Relaxed structures: AlAs/In0.3125Al0.6875As on Al0.6875Ga0.3125As(001)

Each layer is strained to the substrate's lattice, and an alloy is one quasirandom cell.

Bulk In0.3125Al0.6875As, strained in its (001) plane (11 Al, 16 As and 5 In atoms), relaxed in r2SCAN+rVV10:
32
Lattice="8.0059 0 0 0 8.0059 0 0 0 11.8494" pbc="T T T"
In 0.011 4.038 0.744
Al 3.995 4.037 0.74
In 0.015 7.968 0.74
In 3.992 7.973 0.737
As 5.906 4.115 2.237
As 2.1 4.004 2.314
As 6.007 7.901 2.333
As 2.003 0.004 2.409
Al 2.015 2.022 3.783
In 5.992 2.027 3.779
Al 2.016 5.987 3.777
Al 5.992 5.983 3.776
As 4.016 6.001 5.208
As 7.994 5.989 5.19
As 0.095 2.011 5.3
As 3.907 2.004 5.319
Al 4.008 4.033 6.665
Al 7.999 4.031 6.666
Al 4.008 7.975 6.663
Al 7.999 7.973 6.665
As 2.003 4.113 8.033
As 5.99 0 8.121
As 6 4.002 8.103
As 2.012 7.898 8.052
In 2.024 2.014 9.55
Al 5.981 2.014 9.556
Al 2.02 5.992 9.552
Al 5.984 5.991 9.55
As 0.011 6.003 10.904
As 7.909 1.999 11.016
As 3.99 5.906 10.999
As 4.099 2.099 11.111

A superlattice of the two layers (39 Al, 48 As and 9 In atoms), relaxed in r2SCAN:
96
Lattice="8.0059 0 0 0 8.0059 0 0 0 34.7804" pbc="T T T"
Al 0.022 4.018 0.73
Al 3.983 4.02 0.742
Al 0.022 7.988 0.688
Al 3.984 7.989 0.728
As 6.009 4.005 2.12
As 1.992 7.988 2.146
As 6.015 8.004 2.101
As 1.999 4.021 2.166
Al 1.999 1.997 3.542
Al 6.008 1.997 3.526
Al 6.008 6.008 3.53
Al 1.998 6.009 3.575
As 4.008 1.999 4.946
As 8.002 2 4.95
As 4.015 6.006 4.958
As 7.995 6.006 4.963
Al 4.007 0.002 6.365
Al 8.002 0.003 6.365
Al 4.007 4 6.365
Al 8.002 4 6.365
As 2 0 7.771
As 6.006 0.001 7.776
As 1.999 4.002 7.775
As 6.007 4.001 7.78
Al 1.997 1.998 9.185
Al 6.008 1.998 9.186
Al 1.997 6.007 9.186
Al 6.008 6.008 9.186
As 4.005 1.998 10.584
As 8.004 1.991 10.604
As 4.004 6.007 10.589
As 8.004 6.014 10.608
Al 4.006 0.003 11.999
Al 8.001 0.002 12.041
Al 4.007 4 11.987
Al 8.001 4 12
As 2.024 0.008 13.428
As 5.98 0.002 13.448
As 2.007 3.994 13.388
As 5.998 4.001 13.409
Al 2.024 2.019 14.832
Al 5.98 2.019 14.849
Al 2.022 5.987 14.8
Al 5.979 5.987 14.842
As 0.007 2.005 16.186
As 0.019 6.001 16.156
As 3.993 2.102 16.288
As 3.977 5.903 16.258
In 0.031 4.016 17.81
Al 3.973 4.017 17.809
In 0.036 7.993 17.798
In 3.97 7.993 17.801
As 5.907 4.097 19.275
As 2.1 4 19.396
As 6.009 7.917 19.366
As 2.001 0.006 19.488
In 5.991 2.027 20.834
Al 2.014 5.987 20.842
Al 5.992 5.985 20.797
Al 2.014 2.021 20.855
As 4.027 6.001 22.246
As 7.983 5.988 22.229
As 0.09 2.01 22.354
As 3.91 2.003 22.373
Al 4.011 4.036 23.704
Al 7.995 4.034 23.706
Al 4.011 7.971 23.703
Al 7.995 7.969 23.704
As 6.001 4.003 25.138
As 2.003 4.115 25.063
As 2.011 7.896 25.081
As 5.99 8.005 25.156
In 2.023 2.014 26.576
Al 5.983 2.014 26.582
Al 2.019 5.992 26.577
Al 5.985 5.991 26.576
As 0.01 6.003 27.924
As 7.907 1.998 28.042
As 3.991 5.907 28.014
As 4.102 2.098 28.132
In 0.008 4.04 29.61
Al 4 4.04 29.598
In 0.01 7.964 29.61
In 3.999 7.97 29.6
As 5.903 4.13 31.102
As 2.106 4.007 31.159
As 6.005 7.89 31.207
As 2.008 0.002 31.261
Al 2.022 2.027 32.617
In 5.988 2.033 32.622
Al 2.021 5.984 32.62
Al 5.988 5.981 32.663
As 0.013 5.979 34.041
As 0.103 2.022 34.117
As 3.992 5.998 34.08
As 3.902 2.008 34.156
